Relaxed structures: In0.125Ga0.875As0.125Sb0.875/In0.3125Al0.6875Sb on GaSb(001)

Each layer is strained to the substrate's lattice, and an alloy is one quasirandom cell.

A superlattice of the two layers (Al15As3Ga21In12Sb45), relaxed in r2SCAN:
96
Lattice="8.6394 0 0 0 8.6394 0 0 0 37.6143" pbc="T T T"
Ga 0.019 4.328 0.763
Ga 4.296 4.323 0.79
In 0.108 8.631 0.794
Ga 4.205 8.638 0.876
Sb 6.412 0.007 2.34
Sb 2.15 4.321 2.312
Sb 6.487 4.314 2.279
As 2.229 0.004 2.371
Ga 2.176 6.567 3.735
Ga 2.166 2.076 3.781
Ga 6.487 2.172 3.842
Ga 6.47 6.468 3.817
Sb 4.311 2.152 5.329
Sb 0.033 6.497 5.278
Sb 4.291 6.487 5.295
Sb 0.018 2.141 5.365
Ga 4.285 4.335 6.806
Ga 0.037 4.365 6.846
Ga 4.304 8.623 6.838
Ga 0.017 8.591 6.872
Sb 6.449 4.426 8.306
Sb 6.46 8.531 8.333
Sb 2.192 4.345 8.392
Sb 2.179 8.621 8.41
Ga 2.182 2.175 9.883
In 6.465 2.158 9.905
Ga 2.259 6.473 9.971
Ga 6.35 6.48 9.978
Sb 8.635 6.428 11.376
As 4.291 6.498 11.44
Sb 4.22 2.142 11.522
Sb 0.104 2.218 11.467
Ga 4.298 4.438 12.863
Ga 0.014 4.352 12.963
Ga 4.22 8.526 12.959
In 0.102 8.611 13.099
Sb 6.448 4.346 14.422
Sb 2.189 4.362 14.44
As 2.306 8.601 14.544
Sb 6.345 8.614 14.542
Ga 2.239 2.091 15.879
Ga 2.213 6.552 15.939
Ga 6.407 2.192 15.976
Ga 6.44 6.447 16.033
Sb 0.03 2.139 17.355
Sb 0.04 6.503 17.416
Sb 4.29 2.241 17.553
Sb 4.286 6.395 17.558
In 0.066 4.307 19.109
In 0.032 0.015 19.152
Al 4.265 4.322 19.195
In 4.296 8.634 19.19
Sb 6.425 4.387 20.718
Sb 2.225 4.309 20.887
Sb 6.497 8.574 20.851
Sb 2.152 0.011 20.955
In 6.48 2.197 22.438
Al 6.483 6.445 22.382
Al 2.163 6.465 22.449
Al 2.168 2.175 22.473
Sb 4.351 6.471 23.969
Sb 8.615 6.462 23.973
Sb 0.077 2.17 24.093
Sb 4.25 2.164 24.098
Al 4.333 4.354 25.576
Al 8.631 4.35 25.585
Al 4.335 8.602 25.566
Al 8.628 8.603 25.574
Sb 6.479 4.321 27.148
Sb 2.165 4.416 27.081
Sb 2.171 8.543 27.088
Sb 6.471 8.637 27.155
In 2.175 2.167 28.719
Al 6.464 2.166 28.715
Al 2.175 6.47 28.716
Al 6.469 6.473 28.713
Sb 0.009 6.474 30.216
Sb 8.55 2.16 30.321
Sb 4.315 6.406 30.272
Sb 4.41 2.232 30.379
Al 4.331 4.356 31.949
In 8.629 4.355 32.016
In 0.009 8.599 32
In 4.314 8.603 31.985
Sb 2.277 4.327 33.619
Sb 6.362 4.428 33.629
Sb 6.475 8.525 33.706
Sb 2.167 0 33.753
Al 2.204 2.206 35.22
Al 2.197 6.441 35.233
In 6.43 2.17 35.26
Al 6.429 6.46 35.319
Sb 0.022 6.385 36.749
Sb 0.098 2.254 36.794
Sb 4.213 2.142 36.937
Sb 4.28 6.498 36.895
